Relaxed structures: amorphous Ga0.9Hf0.1O1.13N0.28 on GaN

The learned potential PET-MAD made the insulator by melting and quenching. DFT then relaxed each cell, the stacks only partly.

A periodic stack with two interfaces, and hydrogen caps where the channel is cut (Ga169H18Hf5N137O67), relaxed in r2SCAN:
396
Lattice="9.5674 5.5237 0 -9.5674 5.5237 0 0 0 46.6666" pbc="T T T"
Ga -9.503 5.531 0.015
Ga 6.432 5.539 0.046
Ga -4.659 8.313 0.03
Ga -1.547 2.777 0.118
Ga 4.813 8.243 0.118
N 3.254 1.88 0.576
N -7.934 4.585 0.607
N -1.606 4.619 0.648
N 1.611 4.632 0.607
N 4.839 4.62 0.632
N -3.096 7.332 0.632
N 0.06 7.347 0.607
N -1.533 10.099 0.61
N -3.126 1.826 0.688
N 0.071 1.84 0.662
N -4.783 4.589 0.663
N 3.226 7.312 0.68
Ga -3.183 1.838 2.627
Ga 0.016 1.842 2.604
Ga 3.196 1.847 2.56
Ga -7.963 4.599 2.571
Ga -4.783 4.609 2.591
Ga -1.601 4.614 2.591
Ga 1.6 4.612 2.562
Ga 4.782 4.61 2.582
Ga -3.174 7.355 2.582
Ga 0.009 7.361 2.578
Ga 3.188 7.351 2.598
Ga -1.585 10.119 2.587
N 0 0 3.237
N -4.784 2.762 3.237
N -1.595 2.762 3.237
N 1.595 2.762 3.237
N 4.784 2.762 3.237
N -6.378 5.524 3.237
N -3.189 5.524 3.237
N 0 5.524 3.237
N 3.189 5.524 3.237
N 6.378 5.524 3.237
N -1.595 8.286 3.237
N 1.595 8.286 3.237
Ga 0 0 5.194
Ga -4.784 2.762 5.194
Ga -1.595 2.762 5.194
Ga 1.595 2.762 5.194
Ga 4.784 2.762 5.194
Ga -6.378 5.524 5.194
Ga -3.189 5.524 5.194
Ga 0 5.524 5.194
Ga 3.189 5.524 5.194
Ga 6.378 5.524 5.194
Ga -1.595 8.286 5.194
Ga 1.595 8.286 5.194
N -3.189 1.841 5.834
N 0 1.841 5.834
N 3.189 1.841 5.834
N -7.973 4.603 5.834
N -4.784 4.603 5.834
N -1.595 4.603 5.834
N 1.595 4.603 5.834
N 4.784 4.603 5.834
N 7.973 4.603 5.834
N -3.189 7.365 5.834
N 0 7.365 5.834
N 3.189 7.365 5.834
Ga -3.189 1.841 7.792
Ga 0 1.841 7.792
Ga 3.189 1.841 7.792
Ga -7.973 4.603 7.792
Ga -4.784 4.603 7.792
Ga -1.595 4.603 7.792
Ga 1.595 4.603 7.792
Ga 4.784 4.603 7.792
Ga 7.973 4.603 7.792
Ga -3.189 7.365 7.792
Ga 0 7.365 7.792
Ga 3.189 7.365 7.792
N 0 0 8.432
N -4.784 2.762 8.432
N -1.595 2.762 8.432
N 1.595 2.762 8.432
N 4.784 2.762 8.432
N -6.378 5.524 8.432
N -3.189 5.524 8.432
N 0 5.524 8.432
N 3.189 5.524 8.432
N 6.378 5.524 8.432
N -1.595 8.286 8.432
N 1.595 8.286 8.432
Ga 0 0 10.389
Ga -4.784 2.762 10.389
Ga -1.595 2.762 10.389
Ga 1.595 2.762 10.389
Ga 4.784 2.762 10.389
Ga -6.378 5.524 10.389
Ga -3.189 5.524 10.389
Ga 0 5.524 10.389
Ga 3.189 5.524 10.389
Ga 6.378 5.524 10.389
Ga -1.595 8.286 10.389
Ga 1.595 8.286 10.389
N -3.189 1.841 11.029
N 0 1.841 11.029
N 3.189 1.841 11.029
N -7.973 4.603 11.029
N -4.784 4.603 11.029
N -1.595 4.603 11.029
N 1.595 4.603 11.029
N 4.784 4.603 11.029
N 7.973 4.603 11.029
N -3.189 7.365 11.029
N 0 7.365 11.029
N 3.189 7.365 11.029
H -3.189 1.841 12.049
H 0 1.841 12.049
H 3.189 1.841 12.049
H -7.973 4.603 12.049
H -1.595 4.603 12.049
H 4.784 4.603 12.049
H -3.189 7.365 12.049
H 0 7.365 12.049
H 3.189 7.365 12.049
H -3.189 1.841 16.009
H 0 1.841 16.009
H 3.189 1.841 16.009
H -7.973 4.603 16.009
H -1.595 4.603 16.009
H 4.784 4.603 16.009
H -3.189 7.365 16.009
H 0 7.365 16.009
H 3.189 7.365 16.009
N -3.189 1.841 17.029
N 0 1.841 17.029
N 3.189 1.841 17.029
N -7.973 4.603 17.029
N -4.784 4.603 17.029
N -1.595 4.603 17.029
N 1.595 4.603 17.029
N 4.784 4.603 17.029
N 7.973 4.603 17.029
N -3.189 7.365 17.029
N 0 7.365 17.029
N 3.189 7.365 17.029
Ga 0 0 17.669
Ga -4.784 2.762 17.669
Ga -1.595 2.762 17.669
Ga 1.595 2.762 17.669
Ga 4.784 2.762 17.669
Ga -6.378 5.524 17.669
Ga -3.189 5.524 17.669
Ga 0 5.524 17.669
Ga 3.189 5.524 17.669
Ga 6.378 5.524 17.669
Ga -1.595 8.286 17.669
Ga 1.595 8.286 17.669
N 0 0 19.626
N -4.784 2.762 19.626
N -1.595 2.762 19.626
N 1.595 2.762 19.626
N 4.784 2.762 19.626
N -6.378 5.524 19.626
N -3.189 5.524 19.626
N 0 5.524 19.626
N 3.189 5.524 19.626
N 6.378 5.524 19.626
N -1.595 8.286 19.626
N 1.595 8.286 19.626
Ga -3.189 1.841 20.266
Ga 0 1.841 20.266
Ga 3.189 1.841 20.266
Ga -7.973 4.603 20.266
Ga -4.784 4.603 20.266
Ga -1.595 4.603 20.266
Ga 1.595 4.603 20.266
Ga 4.784 4.603 20.266
Ga 7.973 4.603 20.266
Ga -3.189 7.365 20.266
Ga 0 7.365 20.266
Ga 3.189 7.365 20.266
N -3.189 1.841 22.223
N 0 1.841 22.223
N 3.189 1.841 22.223
N -7.973 4.603 22.223
N -4.784 4.603 22.223
N -1.595 4.603 22.223
N 1.595 4.603 22.223
N 4.784 4.603 22.223
N 7.973 4.603 22.223
N -3.189 7.365 22.223
N 0 7.365 22.223
N 3.189 7.365 22.223
Ga 0 0 22.863
Ga -4.784 2.762 22.863
Ga -1.595 2.762 22.863
Ga 1.595 2.762 22.863
Ga 4.784 2.762 22.863
Ga -6.378 5.524 22.863
Ga -3.189 5.524 22.863
Ga 0 5.524 22.863
Ga 3.189 5.524 22.863
Ga 6.378 5.524 22.863
Ga -1.595 8.286 22.863
Ga 1.595 8.286 22.863
N 0 0 24.82
N -4.784 2.762 24.82
N -1.595 2.762 24.82
N 1.595 2.762 24.82
N 4.784 2.762 24.82
N -6.378 5.524 24.82
N -3.189 5.524 24.82
N 0 5.524 24.82
N 3.189 5.524 24.82
N 6.378 5.524 24.82
N -1.595 8.286 24.82
N 1.595 8.286 24.82
Ga -3.188 7.364 25.445
Ga -0.002 1.839 25.475
Ga -4.792 4.601 25.484
Ga -1.606 4.599 25.451
Ga 1.586 4.603 25.46
Ga 4.791 4.61 25.456
Ga 7.983 4.618 25.494
Ga -6.389 7.357 25.467
Ga -0.006 7.368 25.453
Ga 3.188 7.373 25.467
Ga 6.366 7.367 25.497
Ga 1.579 10.128 25.492
N 3.139 1.825 27.431
N -0.017 1.864 27.418
N -4.838 4.606 27.438
N -1.668 4.594 27.375
N 1.546 4.621 27.421
N 4.766 4.615 27.403
N 7.99 4.648 27.446
N -3.219 7.384 27.394
N -0.059 7.372 27.397
N 3.149 7.373 27.433
N 6.311 7.376 27.467
N 1.533 10.107 27.451
Ga -1.633 2.756 28.03
Ga 4.745 2.765 27.956
Ga -0.09 5.518 28.016
Ga 3.162 5.524 27.98
Ga -1.638 8.331 27.999
Ga 1.529 8.265 28.05
Ga 1.558 2.779 28.055
Ga -6.452 5.495 28.104
Ga -3.238 5.536 28.052
Ga 6.368 5.526 28.135
Ga 4.723 8.305 28.133
Ga 0.016 0.061 28.222
O 4.718 2.778 29.84
O -0.488 5.617 29.806
O -1.522 2.858 29.868
O 1.699 2.937 29.944
O -6.577 5.256 29.931
O 6.468 5.412 29.927
O 3.222 5.482 29.877
O 1.413 7.819 29.905
O -1.72 8.256 29.913
N -3.368 5.621 29.967
O 4.347 8.404 30
N 0.108 0.382 30.12
Ga 3.278 3.74 30.57
Ga -0.244 7.248 30.636
Ga 3.071 7.215 30.632
Ga -3.327 7.459 30.596
Ga -1.953 4.47 30.756
Ga -4.959 4.838 30.839
Ga 0.107 2.351 30.922
Ga 7.986 5.321 30.857
Ga -7.901 5.524 31.449
O -0.527 3.935 31.867
O -3.615 4.175 32.072
O -6.012 5.902 32.225
O 3.497 3.652 32.374
O 2.852 6.858 32.416
N -0.676 7.034 32.434
O -3.633 7.499 32.407
O 0.755 1.442 32.485
O 1.438 9.44 32.453
N 8.148 5.005 32.629
Ga 0.023 5.313 32.97
Ga -5.429 7.469 33.011
Ga 3.115 5.23 33.441
Ga -2.316 6.678 33.636
Ga 2.541 8.375 33.601
Hf -0.403 9.047 33.557
Ga -0.7 0.892 33.717
Ga -4.248 4.258 33.75
O 1.428 4.829 34.021
O -1.286 5.153 34.292
O 4.426 5.642 34.541
O -3.819 5.891 34.517
O -1.678 2.137 34.598
N -5.612 3.454 34.586
O 1.068 7.924 34.637
O -1.944 8.167 34.653
O -5.853 7.628 34.831
O -0.083 10.569 34.976
Ga -0.245 4.395 35.619
O 0.73 2.834 36.032
Ga 2.54 2.985 35.973
Ga -4.794 6.554 35.991
Ga -2.134 2.161 36.359
Ga 0.888 7.559 36.438
Ga -2.383 8.584 36.386
Ga -5.509 3.311 36.474
O 6.419 4.726 36.505
Hf 4.789 5.74 36.451
O 2.984 4.653 36.565
O 5.591 7.608 36.696
O 0.119 5.876 36.77
Ga -0.19 10.479 36.84
O -1.542 3.847 37.002
N -5.042 5.057 37.188
N 2.618 7.777 37.214
N -0.626 8.639 37.2
N -3.777 7.626 37.287
O -1.042 1.036 37.378
O 2.786 2.037 37.569
O -8.249 5.532 37.76
Hf 0.645 2.003 38.159
Ga -0.652 4.939 38.275
Ga -6.477 5.736 38.343
Ga 2.562 4.832 38.415
Ga -3.625 5.992 38.351
O 0.931 4.006 38.507
Ga 5.336 3.473 38.721
N 4.413 5.165 38.703
Ga 2.298 7.824 39.043
Ga -1.056 8.037 38.997
N -1.823 6.087 39.241
O -5.007 6.178 39.588
O 1.906 6.065 39.718
N -2.522 9.025 39.69
O 0.639 8.342 39.786
O 1.78 1.886 39.906
O -0.796 2.789 39.933
O 3.931 8.015 39.913
O -6.923 4.79 40.222
Ga 4.492 6.264 40.3
N 9.229 5.574 40.368
O 4.547 3.052 40.462
Ga 7.512 5.111 40.586
O 6.321 6.549 40.662
O -3.439 4.037 40.766
Ga 0.927 9.863 40.812
Ga -2.323 2.599 40.905
Ga 0.273 1.632 41.091
Ga -5.36 3.989 41.069
Ga -2.384 5.596 41.065
Hf -6.207 7.039 41.124
Ga -3.366 8.406 41.325
Ga 1.717 5.879 41.569
O 3.562 6.016 41.939
O -5.331 5.554 42.245
O 6.832 4.344 42.336
N -2.923 6.929 42.316
O 0.441 6.899 42.35
O 1.582 1.321 42.398
O 1.482 4.213 42.398
O -1.364 4.738 42.401
O -1.163 2.037 42.504
O 4.066 8.566 42.702
O 1.008 9.663 42.69
O 3.868 2.598 42.875
Hf -0.114 3.754 43.619
Ga 0.499 8.147 43.634
Ga 2.917 3.951 43.685
Ga -7.867 5.57 43.72
Ga -1.928 6.091 43.733
Ga 3.725 7.025 43.744
Ga -4.731 6.789 43.806
Ga -1.423 1.065 44.107
Ga -4.963 4.227 44.067
Ga -2.78 9.327 44.067
O -1.283 8.231 44.634
N 3.412 5.447 44.663
N -3.486 5.472 44.669
N -6.259 5.561 44.705
O 0.098 0.189 44.782
O 1.53 3.083 44.784
O -0.396 5.424 44.781
O 6.824 5.517 44.832
O 1.86 8.049 44.825
O -1.379 2.711 44.945
O -4.14 8.378 44.883
O 4.832 8.112 44.968
Ga 3.229 5.521 46.526
Ga 1.635 2.8 46.629
Ga -6.345 5.53 46.598
Ga -3.221 5.487 46.576
Ga -0.007 5.51 46.644
Ga -1.501 8.249 46.646
Ga 1.688 8.242 46.644

A periodic stack with two interfaces, and hydrogen caps where the channel is cut (Ga169H18Hf5N137O67), relaxed in r2SCAN:
396
Lattice="9.5674 5.5237 0 -9.5674 5.5237 0 0 0 46.237" pbc="T T T"
Ga 0.033 0.037 0.042
Ga 1.599 2.783 0.024
Ga -6.395 5.522 0.044
Ga -3.195 5.539 0.002
Ga -0.011 5.546 0.043
Ga 1.583 8.286 0.011
Ga 4.8 2.783 0.07
Ga 6.394 5.544 0.106
Ga -1.572 8.289 0.084
N -3.196 1.88 0.605
N -0.008 1.896 0.645
N 3.192 1.859 0.625
N 1.608 4.628 0.611
N 4.757 4.639 0.632
N 3.227 7.391 0.63
N -7.973 4.611 0.69
N -4.784 4.639 0.653
N -1.606 4.631 0.659
N 7.987 4.62 0.694
N -3.187 7.375 0.671
N 0.003 7.362 0.703
Ga -0.005 1.85 2.592
Ga 3.188 1.84 2.596
Ga -3.193 1.855 2.58
Ga -4.783 4.606 2.592
Ga -1.597 4.608 2.596
Ga 1.601 4.61 2.579
Ga 4.773 4.611 2.591
Ga -3.186 7.361 2.61
Ga 0.005 7.365 2.62
Ga 3.198 7.368 2.572
Ga -1.588 10.127 2.62
Ga 1.593 10.123 2.609
N 0 0 3.237
N -4.784 2.762 3.237
N -1.595 2.762 3.237
N 1.595 2.762 3.237
N 4.784 2.762 3.237
N -6.378 5.524 3.237
N -3.189 5.524 3.237
N 0 5.524 3.237
N 3.189 5.524 3.237
N 6.378 5.524 3.237
N -1.595 8.286 3.237
N 1.595 8.286 3.237
Ga 0 0 5.194
Ga -4.784 2.762 5.194
Ga -1.595 2.762 5.194
Ga 1.595 2.762 5.194
Ga 4.784 2.762 5.194
Ga -6.378 5.524 5.194
Ga -3.189 5.524 5.194
Ga 0 5.524 5.194
Ga 3.189 5.524 5.194
Ga 6.378 5.524 5.194
Ga -1.595 8.286 5.194
Ga 1.595 8.286 5.194
N -3.189 1.841 5.835
N 0 1.841 5.835
N 3.189 1.841 5.835
N -7.973 4.603 5.835
N -4.784 4.603 5.835
N -1.595 4.603 5.835
N 1.595 4.603 5.835
N 4.784 4.603 5.835
N 7.973 4.603 5.835
N -3.189 7.365 5.835
N 0 7.365 5.835
N 3.189 7.365 5.835
Ga -3.189 1.841 7.792
Ga 0 1.841 7.792
Ga 3.189 1.841 7.792
Ga -7.973 4.603 7.792
Ga -4.784 4.603 7.792
Ga -1.595 4.603 7.792
Ga 1.595 4.603 7.792
Ga 4.784 4.603 7.792
Ga 7.973 4.603 7.792
Ga -3.189 7.365 7.792
Ga 0 7.365 7.792
Ga 3.189 7.365 7.792
N 0 0 8.432
N -4.784 2.762 8.432
N -1.595 2.762 8.432
N 1.595 2.762 8.432
N 4.784 2.762 8.432
N -6.378 5.524 8.432
N -3.189 5.524 8.432
N 0 5.524 8.432
N 3.189 5.524 8.432
N 6.378 5.524 8.432
N -1.595 8.286 8.432
N 1.595 8.286 8.432
Ga 0 0 10.389
Ga -4.784 2.762 10.389
Ga -1.595 2.762 10.389
Ga 1.595 2.762 10.389
Ga 4.784 2.762 10.389
Ga -6.378 5.524 10.389
Ga -3.189 5.524 10.389
Ga 0 5.524 10.389
Ga 3.189 5.524 10.389
Ga 6.378 5.524 10.389
Ga -1.595 8.286 10.389
Ga 1.595 8.286 10.389
N -3.189 1.841 11.029
N 0 1.841 11.029
N 3.189 1.841 11.029
N -7.973 4.603 11.029
N -4.784 4.603 11.029
N -1.595 4.603 11.029
N 1.595 4.603 11.029
N 4.784 4.603 11.029
N 7.973 4.603 11.029
N -3.189 7.365 11.029
N 0 7.365 11.029
N 3.189 7.365 11.029
H -3.189 1.841 12.049
H 0 1.841 12.049
H 3.189 1.841 12.049
H -7.973 4.603 12.049
H -1.595 4.603 12.049
H 4.784 4.603 12.049
H -3.189 7.365 12.049
H 0 7.365 12.049
H 3.189 7.365 12.049
H -3.189 1.841 16.009
H 0 1.841 16.009
H 3.189 1.841 16.009
H -7.973 4.603 16.009
H -1.595 4.603 16.009
H 4.784 4.603 16.009
H -3.189 7.365 16.009
H 0 7.365 16.009
H 3.189 7.365 16.009
N -3.189 1.841 17.029
N 0 1.841 17.029
N 3.189 1.841 17.029
N -7.973 4.603 17.029
N -4.784 4.603 17.029
N -1.595 4.603 17.029
N 1.595 4.603 17.029
N 4.784 4.603 17.029
N 7.973 4.603 17.029
N -3.189 7.365 17.029
N 0 7.365 17.029
N 3.189 7.365 17.029
Ga 0 0 17.669
Ga -4.784 2.762 17.669
Ga -1.595 2.762 17.669
Ga 1.595 2.762 17.669
Ga 4.784 2.762 17.669
Ga -6.378 5.524 17.669
Ga -3.189 5.524 17.669
Ga 0 5.524 17.669
Ga 3.189 5.524 17.669
Ga 6.378 5.524 17.669
Ga -1.595 8.286 17.669
Ga 1.595 8.286 17.669
N 0 0 19.626
N -4.784 2.762 19.626
N -1.595 2.762 19.626
N 1.595 2.762 19.626
N 4.784 2.762 19.626
N -6.378 5.524 19.626
N -3.189 5.524 19.626
N 0 5.524 19.626
N 3.189 5.524 19.626
N 6.378 5.524 19.626
N -1.595 8.286 19.626
N 1.595 8.286 19.626
Ga -3.189 1.841 20.266
Ga 0 1.841 20.266
Ga 3.189 1.841 20.266
Ga -7.973 4.603 20.266
Ga -4.784 4.603 20.266
Ga -1.595 4.603 20.266
Ga 1.595 4.603 20.266
Ga 4.784 4.603 20.266
Ga 7.973 4.603 20.266
Ga -3.189 7.365 20.266
Ga 0 7.365 20.266
Ga 3.189 7.365 20.266
N -3.189 1.841 22.223
N 0 1.841 22.223
N 3.189 1.841 22.223
N -7.973 4.603 22.223
N -4.784 4.603 22.223
N -1.595 4.603 22.223
N 1.595 4.603 22.223
N 4.784 4.603 22.223
N 7.973 4.603 22.223
N -3.189 7.365 22.223
N 0 7.365 22.223
N 3.189 7.365 22.223
Ga 0 0 22.863
Ga -4.784 2.762 22.863
Ga -1.595 2.762 22.863
Ga 1.595 2.762 22.863
Ga 4.784 2.762 22.863
Ga -6.378 5.524 22.863
Ga -3.189 5.524 22.863
Ga 0 5.524 22.863
Ga 3.189 5.524 22.863
Ga 6.378 5.524 22.863
Ga -1.595 8.286 22.863
Ga 1.595 8.286 22.863
N 0 0 24.82
N -4.784 2.762 24.82
N -1.595 2.762 24.82
N 1.595 2.762 24.82
N 4.784 2.762 24.82
N -6.378 5.524 24.82
N -3.189 5.524 24.82
N 0 5.524 24.82
N 3.189 5.524 24.82
N 6.378 5.524 24.82
N -1.595 8.286 24.82
N 1.595 8.286 24.82
Ga -4.784 4.597 25.428
Ga -3.186 7.367 25.442
Ga -1.593 10.122 25.449
Ga 1.594 10.115 25.442
Ga -3.191 1.845 25.464
Ga 0.002 1.852 25.484
Ga 3.184 1.852 25.466
Ga -1.592 4.6 25.48
Ga 1.6 4.591 25.482
Ga 4.78 4.605 25.458
Ga 0.005 7.359 25.462
Ga 3.181 7.361 25.474
N -0.011 1.85 27.438
N 3.185 1.846 27.413
N -4.801 4.576 27.354
N -1.606 4.59 27.446
N 1.614 4.55 27.433
N 4.779 4.604 27.394
N 0.017 7.326 27.4
N 3.153 7.34 27.434
N -3.17 7.355 27.369
N 6.345 7.356 27.406
N -1.577 10.098 27.393
N 1.597 10.082 27.384
Ga -6.383 5.511 27.93
Ga -3.231 5.514 27.967
Ga 6.395 5.503 27.992
Ga -4.752 8.283 28.024
Ga -1.566 8.257 28.021
Ga 4.748 8.273 28.036
Ga 0.01 11.028 27.978
Ga -1.647 2.741 28.105
Ga 0.026 5.483 28.06
Ga 3.182 5.501 28.061
Ga 1.566 8.258 28.073
Ga 1.596 2.732 28.166
O 6.414 5.416 29.825
O -9.322 5.548 29.803
O -6.427 5.539 29.803
O -3.524 5.55 29.819
O -1.499 7.989 29.846
O 0.242 5.442 29.88
O 3.282 5.526 29.946
N -4.64 8.301 29.915
O 4.498 8.439 29.854
N -1.688 2.635 30.009
O 1.395 8.321 29.997
N 1.641 2.616 30.151
Ga -3.094 7.319 30.62
Ga -0.045 1.715 30.655
Ga -7.957 4.595 30.712
Ga 4.874 4.678 30.693
Ga -6.188 7.389 30.674
Ga -4.912 4.626 30.836
Ga -0.075 7.082 30.866
Ga -1.823 4.305 31.018
Ga 6.807 6.838 31.08
Hf 3.384 7.357 31.331
Hf 1.664 4.317 31.507
O -1.708 6.106 31.514
O -6.447 3.872 31.787
O -3.473 3.95 31.925
O 1.607 6.31 31.857
N 5.164 6.364 31.9
O -1.134 1.04 32.046
O 3.673 3.782 31.963
O -0.282 3.934 32.049
O -5.553 6.365 32.115
O -8.297 5.506 32.315
O -3.271 7.862 32.413
O -0.229 7.79 32.734
Ga 4.806 3.04 33.237
Ga -6.583 5.3 33.314
Ga -1.857 6.887 33.252
O 3.186 7.38 33.383
Ga -0.062 0.519 33.529
O 1.672 3.606 33.483
Ga 1.312 7.222 33.669
Ga -3.429 3.918 33.778
Ga -0.199 4.103 33.924
Ga 5.039 6.362 33.856
O 5.639 4.551 33.979
O -1.928 5.022 34.107
O -5.199 4.256 34.23
O -3.065 2.149 34.263
O -0.312 2.292 34.481
O 4.019 2.345 34.736
O 0.661 5.793 34.713
N -7.684 6.016 34.788
Ga 2.047 2.411 34.876
O -2.259 7.725 34.869
N 8.433 5.17 34.956
O 1.584 8.583 34.996
Ga 6.903 4.037 35.215
Ga 3.538 8.354 35.279
Ga -1.717 1.53 35.438
N 4.302 6.664 35.602
Ga 0.207 9.59 35.781
O 1.384 3.45 36.322
Ga -4.593 7.584 36.331
Ga 1.154 5.364 36.433
Ga -1.745 6.809 36.436
Ga -7.088 5.46 36.522
O -5.844 4.09 36.745
N 5.7 3.811 36.776
Ga 4.48 5.365 36.875
O -0.691 8.299 36.861
O -0.744 5.342 36.951
O -3.409 6.367 37.003
O -1.745 1.915 37.161
O -6.19 6.992 37.167
O 0.977 10.212 37.368
N 2.646 5.223 37.802
Ga 1.61 3.618 38.197
Ga -5.058 3.904 38.391
Ga -1.627 4.478 38.406
Ga 0.058 8.848 38.496
O -3.254 3.499 38.635
Ga 6.757 7.1 38.585
Ga 6.072 3.883 38.718
N 5.353 5.783 38.714
Ga -5.984 7.039 38.996
O 3.42 8.12 39.093
Ga 3.527 6.277 39.225
O 0.608 7.17 39.195
O 1.856 2.121 39.274
N 0.027 4.009 39.274
O -5.708 5.291 39.437
O -1.743 9.112 39.36
O -1.82 5.949 39.641
N -4.464 7.952 39.633
O -1.416 1.31 39.839
Ga 0.165 2.328 40.128
O 0.725 9.551 40.167
Hf 0.081 5.831 40.542
Ga -3.265 6.596 40.495
Ga 2.188 8.405 40.531
O 2.458 6.486 40.826
Ga -0.886 9.078 41.018
Ga -5.814 5.301 41.346
Ga 4.525 2.894 41.44
O -3.945 5.192 41.549
Ga -1.739 1.161 41.67
N -6.291 7.051 41.846
N 4.491 4.651 41.945
O -0.281 7.473 41.859
N 3.116 9.223 41.887
O -0.055 2.063 41.967
O 1.199 4.736 42.026
O -3.184 7.813 41.952
O -3.132 2.151 42.124
O -1.423 4.596 42.133
O 8.021 4.884 42.095
Ga 2.866 5.431 42.353
Hf -3.211 3.898 42.984
Hf -0.062 3.758 43.291
Ga 2.452 1.418 43.457
Ga 4.981 4.626 43.729
Ga -3.081 7.375 43.73
Ga 0.076 7.367 43.733
Ga 2.97 9.105 43.685
Ga -1.429 10.109 43.924
O -4.806 3.219 44.345
O 3.395 5.481 44.289
O 1.559 2.733 44.369
O -1.687 3.149 44.39
O -6.614 5.461 44.428
O 0.032 5.569 44.415
O -3.222 5.661 44.37
N 1.612 8.114 44.406
N -1.521 8.26 44.392
O -4.576 8.355 44.431
O -0.102 0.118 44.475
O 6.491 5.344 44.481
Ga -4.781 2.819 46.169
Ga -1.607 2.801 46.218
Ga 3.165 5.59 46.154
